Relaxed structures from a DFT study of the Al vacancy at the antiphase boundary on (110) in NiAl (Pm-3m)

They can include metastable forms and reference structures, such as a clean host or a free molecule. Learned potentials proposed many of the starting structures, and made any amorphous part.

A guest at one site (Al71Ni72), relaxed in r2SCAN:
143
Lattice="0 8.1003 0 -8.5917 0 0 -1.4319 -2.842 24.3886" pbc="T T T"
Al -7.165 0.414 0.957
Al -4.3 0.415 0.958
Al -1.438 0.414 0.957
Ni -8.598 2.438 0.964
Ni -5.731 2.437 0.962
Ni -2.869 2.44 0.963
Al -7.164 4.464 0.957
Al -4.3 4.464 0.957
Al -1.437 4.465 0.957
Ni -8.596 6.49 0.957
Ni -5.733 6.489 0.958
Ni -2.869 6.49 0.957
Ni -8.598 0.408 2.982
Ni -5.731 0.407 2.982
Ni -2.869 0.406 2.985
Al -7.164 2.434 2.989
Al -4.299 2.434 2.99
Al -1.438 2.434 2.991
Ni -8.598 4.456 2.987
Ni -5.731 4.455 2.987
Ni -2.869 4.457 2.988
Al -7.165 6.483 2.984
Al -4.3 6.482 2.985
Al -1.437 6.483 2.985
Al -7.165 0.409 5.011
Al -4.299 0.411 5.018
Al -1.439 0.41 5.018
Ni -8.597 2.436 5.014
Ni -5.732 2.436 5.014
Ni -2.869 2.436 5.018
Al -7.165 4.461 5.019
Al -4.301 4.459 5.025
Al -1.437 4.459 5.025
Ni -8.598 6.488 5.004
Ni -5.731 6.488 5.004
Ni -2.869 6.483 5.008
Ni -8.59 0.41 7.048
Ni -5.739 0.409 7.047
Al -7.164 2.428 7.035
Al -4.312 2.429 7.049
Al -1.426 2.429 7.048
Al -7.165 6.479 7.03
Al -4.3 6.477 7.033
Al -1.438 6.477 7.033
Ni -2.87 0.415 7.057
Ni -8.588 4.457 7.068
Ni -5.742 4.457 7.067
Ni -2.869 4.452 7.07
Ni -8.589 6.447 9.04
Ni -5.742 6.447 9.041
Al -7.165 0.395 9.102
Al -4.309 0.38 9.074
Al -1.429 0.38 9.074
Ni -8.567 2.395 9.061
Ni -5.765 2.395 9.062
Ni -2.87 2.405 9.053
Al -7.165 4.399 9.118
Al -4.318 4.418 9.091
Al -1.421 4.419 9.092
Ni -2.87 6.444 9.063
Al -4.322 2.402 11.02
Al -1.418 2.403 11.02
Al -7.166 6.45 11.04
Al -4.32 6.447 11.037
Al -1.419 6.447 11.037
Ni -8.606 0.357 11.065
Ni -5.724 0.356 11.066
Ni -2.868 0.372 11.071
Ni -8.57 4.4 11.11
Ni -5.76 4.4 11.11
Ni -2.87 4.429 11.08
Al -8.547 1.695 13.134
Al -5.783 1.695 13.134
Ni -7.165 -0.352 13.188
Ni -4.315 -0.358 13.185
Ni -1.422 -0.358 13.185
Al -2.868 1.654 13.215
Ni -4.31 3.677 13.181
Ni -1.427 3.678 13.182
Al -8.594 5.711 13.239
Al -5.734 5.711 13.238
Al -2.869 5.709 13.229
Ni -7.166 3.729 13.251
Al -2.868 -0.352 15.186
Al -8.599 -0.35 15.19
Al -5.73 -0.35 15.189
Ni -7.164 1.673 15.182
Ni -4.323 1.667 15.179
Ni -1.413 1.667 15.18
Al -8.598 3.695 15.201
Al -5.731 3.695 15.201
Al -2.869 3.683 15.19
Ni -7.164 5.745 15.232
Ni -4.296 5.718 15.22
Ni -1.44 5.718 15.219
Ni -7.164 -0.387 17.217
Ni -4.297 -0.385 17.218
Ni -1.439 -0.386 17.22
Al -8.595 1.642 17.226
Al -5.734 1.643 17.227
Al -2.869 1.642 17.215
Ni -7.164 3.663 17.226
Ni -4.299 3.658 17.222
Ni -1.437 3.658 17.222
Al -8.599 5.694 17.246
Al -5.73 5.694 17.247
Al -2.869 5.691 17.243
Al -8.597 -0.387 19.254
Al -5.732 -0.387 19.254
Al -2.868 -0.386 19.254
Ni -7.165 1.633 19.254
Ni -4.298 1.638 19.255
Ni -1.439 1.639 19.254
Al -8.596 3.662 19.257
Al -5.732 3.662 19.256
Al -2.869 3.663 19.255
Ni -7.165 5.686 19.275
Ni -4.3 5.689 19.273
Ni -1.438 5.688 19.272
Al -8.597 -2.412 21.293
Al -5.732 -2.411 21.292
Al -2.869 -2.411 21.293
Ni -7.165 -0.384 21.286
Ni -4.301 -0.385 21.286
Ni -1.436 -0.385 21.287
Al -8.597 1.639 21.284
Al -5.733 1.638 21.283
Al -2.868 1.638 21.285
Ni -7.164 3.666 21.288
Ni -4.3 3.664 21.287
Ni -1.437 3.665 21.286
Ni -7.164 -2.417 23.319
Ni -4.3 -2.42 23.318
Ni -1.437 -2.419 23.319
Al -8.596 -0.392 23.318
Al -5.733 -0.393 23.317
Al -2.869 -0.393 23.317
Ni -7.164 1.633 23.313
Ni -4.3 1.631 23.312
Ni -1.436 1.632 23.313
Al -8.597 3.656 23.315
Al -5.733 3.656 23.316
Al -2.868 3.655 23.316

A guest at one site (Al71Ni72), relaxed in r2SCAN:
143
Lattice="0 8.1003 0 -8.5917 0 0 -1.4319 -2.842 24.3886" pbc="T T T"
Al -7.164 0.417 0.966
Al -4.299 0.417 0.967
Al -1.439 0.418 0.967
Ni -8.598 2.44 0.964
Ni -5.732 2.44 0.964
Ni -2.869 2.443 0.965
Al -7.165 4.467 0.955
Al -4.3 4.468 0.956
Al -1.437 4.468 0.956
Ni -8.598 6.494 0.964
Ni -5.732 6.493 0.965
Ni -2.869 6.493 0.965
Ni -8.598 0.419 2.997
Ni -5.732 0.419 2.996
Ni -2.869 0.419 3.002
Al -7.164 2.446 2.989
Al -4.3 2.444 2.992
Al -1.437 2.444 2.992
Ni -8.597 4.469 2.976
Ni -5.733 4.47 2.976
Ni -2.869 4.468 2.983
Al -7.164 6.495 2.99
Al -4.3 6.496 2.992
Al -1.437 6.496 2.992
Al -7.165 0.429 5.032
Al -4.312 0.428 5.041
Al -1.426 0.428 5.041
Ni -2.869 2.446 5.016
Ni -8.594 2.454 5.011
Ni -5.735 2.454 5.01
Al -7.165 4.478 5.012
Al -4.301 4.477 5.015
Al -1.438 4.477 5.015
Ni -8.594 6.508 5.011
Ni -5.735 6.508 5.011
Ni -2.869 6.509 5.015
Al -7.165 2.439 7.039
Al -4.31 2.444 7.037
Al -1.429 2.444 7.037
Ni -8.595 4.481 7.045
Ni -5.736 4.481 7.045
Al -7.165 6.514 7.043
Al -4.306 6.507 7.035
Al -1.432 6.507 7.035
Ni -8.57 0.428 7.088
Ni -5.761 0.426 7.089
Ni -2.869 0.432 7.064
Ni -2.87 4.481 7.055
Ni -8.576 2.415 9.042
Ni -5.756 2.414 9.042
Ni -2.871 2.427 9.049
Ni -8.582 6.485 9.037
Ni -5.75 6.484 9.038
Al -4.329 0.403 9.074
Al -1.41 0.404 9.074
Al -7.165 4.453 9.061
Al -4.319 4.452 9.065
Al -1.42 4.453 9.065
Ni -2.869 6.479 9.051
Ni -8.56 0.412 11.039
Ni -5.767 0.411 11.043
Al -7.165 2.414 11.012
Al -4.311 2.425 11.023
Al -1.429 2.424 11.023
Al -7.166 6.51 11.004
Al -4.315 6.492 11.022
Al -1.424 6.494 11.022
Ni -2.871 0.399 11.064
Ni -8.585 4.45 11.066
Ni -5.745 4.451 11.066
Ni -2.869 4.452 11.053
Ni -7.165 -0.378 13.184
Ni -4.302 -0.377 13.185
Ni -1.435 -0.376 13.184
Al -8.592 1.639 13.213
Al -5.735 1.639 13.213
Al -2.868 1.642 13.22
Ni -7.165 3.679 13.188
Ni -4.3 3.674 13.184
Ni -1.437 3.673 13.183
Al -8.595 5.694 13.222
Al -5.734 5.694 13.221
Al -2.868 5.694 13.215
Al -8.596 -0.387 15.195
Al -5.732 -0.387 15.195
Al -2.868 -0.388 15.193
Ni -7.164 1.64 15.207
Ni -4.302 1.636 15.207
Ni -1.434 1.637 15.206
Al -8.596 3.663 15.196
Al -5.732 3.663 15.196
Al -2.868 3.662 15.195
Ni -7.164 5.69 15.209
Ni -4.297 5.686 15.208
Ni -1.438 5.686 15.209
Ni -7.164 -0.422 17.224
Ni -4.3 -0.418 17.224
Ni -1.436 -0.418 17.225
Al -8.595 1.613 17.237
Al -5.733 1.613 17.237
Al -2.869 1.613 17.236
Ni -7.164 3.63 17.227
Ni -4.299 3.631 17.226
Ni -1.436 3.63 17.227
Al -8.597 5.663 17.239
Al -5.732 5.663 17.239
Al -2.869 5.663 17.24
Al -8.596 -0.405 19.259
Al -5.732 -0.405 19.258
Al -2.869 -0.405 19.258
Ni -7.164 1.62 19.267
Ni -4.301 1.621 19.267
Ni -1.437 1.621 19.265
Al -8.596 3.645 19.26
Al -5.732 3.646 19.259
Al -2.868 3.646 19.259
Ni -7.164 5.67 19.27
Ni -4.301 5.672 19.271
Ni -1.436 5.671 19.27
Al -8.596 -2.422 21.296
Al -5.733 -2.422 21.295
Al -2.868 -2.422 21.295
Ni -7.165 -0.394 21.289
Ni -4.3 -0.396 21.289
Ni -1.437 -0.395 21.289
Al -8.597 1.628 21.291
Al -5.733 1.628 21.291
Al -2.868 1.627 21.29
Ni -7.164 3.656 21.29
Ni -4.3 3.653 21.29
Ni -1.437 3.655 21.29
Ni -7.164 -2.424 23.325
Ni -4.3 -2.424 23.324
Ni -1.437 -2.424 23.327
Al -8.596 -0.399 23.319
Al -5.733 -0.399 23.32
Al -2.869 -0.399 23.32
Ni -7.164 1.626 23.315
Ni -4.3 1.626 23.314
Ni -1.437 1.626 23.316
Al -8.596 3.652 23.32
Al -5.732 3.652 23.321
Al -2.869 3.652 23.321

A guest at one site (Al71Ni72), relaxed in r2SCAN:
143
Lattice="0 8.1003 0 -8.5917 0 0 -1.4319 -2.842 24.3886" pbc="T T T"
Al -7.165 0.42 0.964
Al -4.3 0.422 0.966
Al -1.438 0.422 0.966
Ni -8.597 2.445 0.974
Ni -5.733 2.445 0.974
Ni -2.869 2.447 0.98
Al -7.165 4.472 0.964
Al -4.3 4.471 0.966
Al -1.437 4.471 0.966
Ni -8.598 6.495 0.954
Ni -5.732 6.496 0.955
Ni -2.869 6.497 0.964
Ni -8.593 0.427 2.988
Ni -5.736 0.426 2.988
Ni -2.869 0.427 2.996
Al -7.164 2.451 3.005
Al -4.311 2.45 3.01
Al -1.427 2.45 3.01
Ni -8.593 4.471 2.99
Ni -5.737 4.471 2.99
Ni -2.868 4.469 2.996
Al -7.165 6.5 2.985
Al -4.303 6.5 2.99
Al -1.435 6.5 2.989
Al -4.309 0.44 5.021
Al -1.429 0.44 5.021
Al -7.165 0.454 5.028
Ni -8.578 2.464 5.035
Ni -5.752 2.463 5.037
Ni -2.869 2.46 5.016
Al -7.165 4.467 5.034
Al -4.309 4.48 5.021
Al -1.429 4.48 5.021
Ni -8.588 6.515 5.006
Ni -5.741 6.514 5.007
Ni -2.869 6.511 5.013
Ni -2.869 0.441 7.039
Ni -8.571 0.463 7.036
Ni -5.759 0.461 7.037
Al -4.323 2.458 7.025
Al -1.415 2.459 7.025
Ni -8.583 4.476 7.042
Ni -5.748 4.475 7.042
Ni -2.87 4.492 7.039
Al -7.165 6.508 7.025
Al -4.321 6.511 7.023
Al -1.418 6.511 7.023
Al -7.165 0.414 9.046
Al -4.311 0.406 9.049
Al -1.427 0.407 9.05
Ni -8.579 2.426 9.015
Ni -5.751 2.425 9.017
Ni -2.87 2.424 9.038
Al -7.165 4.432 9.04
Ni -8.592 6.471 9.044
Ni -5.739 6.471 9.044
Ni -2.87 6.478 9.032
Al -4.307 4.446 9.053
Al -1.431 4.446 9.053
Al -7.166 2.419 11.015
Al -4.313 2.421 11.01
Al -1.426 2.421 11.009
Al -7.165 6.47 11.028
Al -4.3 6.471 11.025
Al -1.439 6.471 11.025
Ni -8.593 0.388 11.062
Ni -5.737 0.388 11.061
Ni -2.869 0.394 11.052
Ni -8.591 4.438 11.063
Ni -5.739 4.438 11.063
Ni -2.869 4.434 11.058
Ni -7.164 -0.383 13.188
Ni -4.298 -0.385 13.186
Ni -1.439 -0.386 13.188
Al -8.596 1.634 13.22
Al -5.732 1.635 13.22
Al -2.868 1.636 13.214
Ni -7.164 3.665 13.186
Ni -4.3 3.663 13.186
Ni -1.438 3.663 13.185
Al -8.596 5.684 13.224
Al -5.732 5.684 13.225
Al -2.868 5.682 13.223
Al -8.597 -0.393 15.198
Al -5.731 -0.393 15.198
Al -2.869 -0.393 15.199
Ni -7.164 1.63 15.21
Ni -4.299 1.632 15.209
Ni -1.437 1.633 15.209
Al -8.596 3.657 15.196
Al -5.733 3.657 15.197
Al -2.868 3.657 15.197
Ni -7.164 5.682 15.214
Ni -4.299 5.682 15.213
Ni -1.437 5.682 15.214
Ni -7.164 -0.418 17.23
Ni -4.3 -0.417 17.23
Ni -1.436 -0.418 17.23
Al -8.596 1.613 17.24
Al -5.732 1.613 17.24
Al -2.869 1.613 17.241
Ni -7.163 3.632 17.228
Ni -4.3 3.633 17.227
Ni -1.436 3.632 17.226
Al -8.596 5.663 17.242
Al -5.732 5.664 17.242
Al -2.869 5.664 17.242
Al -8.596 -0.404 19.266
Al -5.733 -0.404 19.265
Al -2.868 -0.404 19.265
Ni -7.165 1.622 19.269
Ni -4.301 1.621 19.271
Ni -1.436 1.62 19.27
Al -8.596 3.646 19.261
Al -5.733 3.646 19.261
Al -2.868 3.645 19.261
Ni -7.164 5.672 19.271
Ni -4.301 5.67 19.273
Ni -1.437 5.671 19.271
Al -8.596 -2.421 21.296
Al -5.733 -2.421 21.297
Al -2.869 -2.421 21.297
Ni -7.164 -0.394 21.299
Ni -4.301 -0.395 21.297
Ni -1.438 -0.394 21.3
Al -8.596 1.629 21.296
Al -5.733 1.629 21.296
Al -2.869 1.629 21.296
Ni -7.165 3.656 21.29
Ni -4.301 3.655 21.289
Ni -1.436 3.656 21.29
Ni -7.163 -2.419 23.325
Ni -4.3 -2.421 23.323
Ni -1.438 -2.419 23.325
Al -8.596 -0.395 23.328
Al -5.731 -0.396 23.33
Al -2.871 -0.395 23.33
Ni -7.163 1.627 23.325
Ni -4.301 1.63 23.324
Ni -1.438 1.628 23.324
Al -8.597 3.654 23.319
Al -5.732 3.655 23.32
Al -2.87 3.655 23.32

A guest at one site (Al71Ni72), relaxed in r2SCAN:
143
Lattice="0 8.1003 0 -8.5917 0 0 -1.4319 -2.842 24.3886" pbc="T T T"
Al -7.165 0.431 0.98
Al -4.309 0.419 0.967
Al -1.429 0.419 0.967
Ni -8.576 2.438 0.99
Ni -5.755 2.438 0.991
Ni -2.869 2.439 0.973
Al -7.165 4.447 0.978
Al -4.31 4.459 0.967
Al -1.429 4.46 0.968
Ni -8.59 6.489 0.96
Ni -5.74 6.489 0.96
Ni -2.869 6.489 0.971
Ni -8.582 0.425 2.979
Ni -5.748 0.423 2.979
Ni -2.868 0.412 2.979
Al -4.327 2.438 2.98
Al -1.411 2.439 2.98
Ni -8.579 4.447 2.978
Ni -5.752 4.446 2.979
Ni -2.87 4.46 2.98
Al -7.165 6.489 2.978
Al -4.319 6.488 2.979
Al -1.419 6.488 2.979
Al -7.165 0.441 4.98
Al -4.309 0.428 4.994
Al -1.429 0.428 4.994
Ni -8.574 2.448 4.965
Ni -5.755 2.448 4.967
Ni -2.87 2.448 4.984
Al -7.165 4.456 4.984
Al -4.31 4.468 4.994
Al -1.429 4.468 4.993
Ni -8.59 6.499 4.994
Ni -5.74 6.499 4.994
Ni -2.869 6.498 4.984
Ni -8.593 0.438 7.027
Ni -5.738 0.438 7.027
Ni -2.87 0.442 7.021
Al -7.165 2.455 7.002
Al -4.312 2.455 6.995
Al -1.426 2.455 6.995
Ni -8.595 4.484 7.028
Ni -5.737 4.484 7.028
Ni -2.87 4.48 7.021
Al -7.165 6.505 7.017
Al -4.302 6.504 7.015
Al -1.437 6.505 7.015
Ni -8.597 2.433 9.034
Ni -5.733 2.434 9.034
Ni -2.869 2.433 9.03
Ni -8.598 6.483 9.047
Ni -5.733 6.483 9.048
Ni -2.869 6.483 9.042
Al -7.165 0.407 9.056
Al -4.301 0.409 9.052
Al -1.437 0.409 9.053
Al -7.165 4.46 9.056
Al -4.301 4.458 9.052
Al -1.438 4.458 9.052
Al -7.165 2.432 11.027
Al -4.3 2.431 11.026
Al -1.438 2.431 11.026
Al -7.165 6.482 11.033
Al -4.301 6.481 11.032
Al -1.437 6.482 11.032
Ni -8.597 0.401 11.065
Ni -5.732 0.401 11.065
Ni -2.869 0.399 11.064
Ni -8.598 4.45 11.064
Ni -5.731 4.449 11.065
Ni -2.868 4.45 11.063
Ni -7.164 -0.376 13.197
Ni -4.301 -0.374 13.196
Ni -1.436 -0.375 13.196
Al -8.596 1.644 13.229
Al -5.732 1.644 13.228
Al -2.868 1.644 13.228
Ni -7.164 3.674 13.193
Ni -4.3 3.676 13.193
Ni -1.437 3.676 13.191
Al -8.595 5.693 13.231
Al -5.732 5.694 13.23
Al -2.868 5.694 13.23
Al -8.596 -0.384 15.209
Al -5.732 -0.384 15.208
Al -2.868 -0.384 15.208
Ni -7.164 1.642 15.218
Ni -4.299 1.641 15.219
Ni -1.436 1.641 15.219
Al -8.596 3.666 15.203
Al -5.733 3.666 15.203
Al -2.867 3.666 15.203
Ni -7.164 5.692 15.22
Ni -4.3 5.69 15.221
Ni -1.436 5.691 15.22
Ni -7.163 -0.414 17.242
Ni -4.3 -0.414 17.24
Ni -1.437 -0.414 17.243
Al -8.596 1.617 17.249
Al -5.732 1.617 17.249
Al -2.869 1.617 17.249
Ni -7.164 3.636 17.232
Ni -4.3 3.637 17.231
Ni -1.436 3.636 17.232
Al -8.596 5.668 17.249
Al -2.868 5.668 17.25
Al -5.732 5.668 17.25
Al -8.596 -0.403 19.275
Al -5.731 -0.404 19.276
Al -2.87 -0.403 19.276
Ni -7.163 1.62 19.279
Ni -4.301 1.622 19.279
Ni -1.438 1.62 19.279
Al -8.596 3.646 19.265
Al -5.732 3.646 19.266
Al -2.869 3.647 19.266
Ni -7.163 5.673 19.28
Ni -4.3 5.672 19.28
Ni -1.438 5.673 19.279
Al -8.597 -2.424 21.302
Al -5.732 -2.422 21.305
Al -2.869 -2.423 21.305
Ni -7.164 -0.396 21.307
Ni -4.301 -0.397 21.312
Ni -1.437 -0.397 21.308
Al -8.597 1.628 21.302
Al -5.732 1.626 21.305
Al -2.869 1.626 21.305
Ni -7.164 3.654 21.29
Ni -4.3 3.654 21.297
Ni -1.437 3.654 21.29
Ni -7.168 -2.423 23.328
Ni -4.301 -2.42 23.333
Ni -1.432 -2.422 23.328
Al -8.596 -0.4 23.339
Al -5.743 -0.4 23.347
Al -2.859 -0.4 23.347
Ni -7.168 1.622 23.327
Ni -4.3 1.619 23.333
Ni -1.433 1.622 23.328
Al -8.597 3.65 23.323
Al -5.733 3.649 23.326
Al -2.868 3.65 23.326

A guest at one site (Al71Ni72), relaxed in r2SCAN:
143
Lattice="0 8.1003 0 -8.5917 0 0 -1.4319 -2.842 24.3886" pbc="T T T"
Al -4.326 0.415 0.955
Al -1.412 0.416 0.955
Ni -8.579 2.425 0.954
Ni -5.752 2.423 0.955
Ni -2.87 2.44 0.955
Al -7.165 4.466 0.954
Al -4.32 4.465 0.954
Al -1.418 4.466 0.954
Ni -8.58 6.506 0.953
Ni -5.749 6.505 0.954
Ni -2.868 6.492 0.956
Ni -8.577 0.412 2.949
Ni -5.751 0.411 2.95
Ni -2.869 0.412 2.965
Al -7.165 2.42 2.954
Al -4.309 2.434 2.964
Al -1.429 2.434 2.964
Ni -8.589 4.461 2.975
Ni -5.741 4.461 2.975
Ni -2.869 4.462 2.965
Al -7.165 6.508 2.953
Al -4.309 6.494 2.964
Al -1.428 6.494 2.965
Al -7.165 0.422 4.985
Al -4.31 0.421 4.979
Al -1.428 0.421 4.978
Ni -8.594 2.444 4.989
Ni -5.736 2.444 4.989
Ni -2.869 2.442 4.981
Al -7.165 4.472 5.001
Al -4.302 4.472 4.998
Al -1.437 4.472 4.998
Ni -8.592 6.499 4.989
Ni -5.737 6.5 4.988
Ni -2.869 6.501 4.981
Ni -8.598 0.434 7.021
Ni -5.733 0.434 7.021
Ni -2.87 0.433 7.017
Al -7.165 2.454 7.015
Al -4.3 2.452 7.012
Al -1.438 2.452 7.012
Ni -8.599 4.484 7.038
Ni -5.732 4.485 7.039
Ni -2.869 4.484 7.032
Al -7.165 6.502 7.016
Al -4.3 6.504 7.012
Al -1.438 6.503 7.013
Ni -8.598 2.429 9.042
Ni -5.732 2.429 9.042
Ni -2.869 2.431 9.043
Ni -8.599 6.482 9.043
Ni -5.732 6.482 9.044
Ni -2.869 6.481 9.043
Al -7.165 0.406 9.054
Al -4.299 0.406 9.052
Al -1.439 0.406 9.053
Al -7.165 4.457 9.062
Al -4.3 4.456 9.061
Al -1.438 4.456 9.061
Al -7.165 2.429 11.032
Al -4.301 2.429 11.032
Al -1.438 2.429 11.032
Al -7.165 6.48 11.034
Al -4.301 6.48 11.034
Al -1.438 6.48 11.034
Ni -8.597 0.399 11.064
Ni -5.732 0.399 11.063
Ni -2.869 0.398 11.065
Ni -8.596 4.448 11.072
Ni -5.733 4.448 11.072
Ni -2.868 4.448 11.073
Ni -7.164 -0.376 13.196
Ni -4.301 -0.376 13.197
Ni -1.436 -0.376 13.197
Al -8.596 1.642 13.231
Al -5.732 1.642 13.231
Al -2.868 1.642 13.231
Ni -7.164 3.673 13.198
Ni -4.301 3.672 13.199
Ni -1.437 3.673 13.198
Al -8.596 5.692 13.237
Al -5.732 5.692 13.235
Al -2.868 5.692 13.236
Al -8.596 -0.385 15.208
Al -5.732 -0.386 15.209
Al -2.868 -0.385 15.209
Ni -7.163 1.64 15.22
Ni -4.3 1.64 15.22
Ni -1.436 1.64 15.22
Al -8.596 3.665 15.209
Al -5.732 3.665 15.21
Al -2.868 3.665 15.21
Ni -7.163 5.69 15.228
Ni -4.3 5.69 15.227
Ni -1.437 5.69 15.229
Ni -7.162 -0.416 17.241
Ni -4.3 -0.414 17.24
Ni -1.438 -0.415 17.24
Al -8.596 1.617 17.248
Al -5.732 1.618 17.249
Al -2.869 1.618 17.249
Ni -7.162 3.637 17.241
Ni -4.3 3.636 17.24
Ni -1.438 3.638 17.241
Al -8.596 5.668 17.257
Al -5.731 5.668 17.258
Al -2.87 5.668 17.258
Al -8.596 -0.402 19.272
Al -5.732 -0.403 19.275
Al -2.869 -0.403 19.275
Ni -7.164 1.623 19.271
Ni -4.301 1.623 19.279
Ni -1.437 1.623 19.27
Al -8.596 3.647 19.273
Al -5.731 3.649 19.276
Al -2.869 3.649 19.275
Ni -7.164 5.673 19.288
Ni -4.301 5.674 19.294
Ni -1.437 5.672 19.289
Al -8.596 -2.42 21.315
Al -5.743 -2.42 21.322
Al -2.859 -2.42 21.322
Ni -7.169 -0.395 21.301
Ni -4.301 -0.398 21.308
Ni -1.433 -0.395 21.301
Al -8.597 1.63 21.299
Al -5.734 1.63 21.302
Al -2.868 1.63 21.302
Ni -7.168 3.66 21.301
Ni -4.301 3.661 21.307
Ni -1.433 3.66 21.302
Ni -4.3 -2.422 23.332
Ni -1.418 -2.422 23.35
Al -8.597 -0.414 23.34
Al -5.741 -0.402 23.33
Al -2.86 -0.402 23.33
Ni -7.171 1.628 23.321
Ni -4.301 1.627 23.329
Ni -1.43 1.629 23.321
Al -8.596 3.671 23.341
Al -5.74 3.657 23.33
Al -2.862 3.657 23.33
Ni -7.184 -2.423 23.35
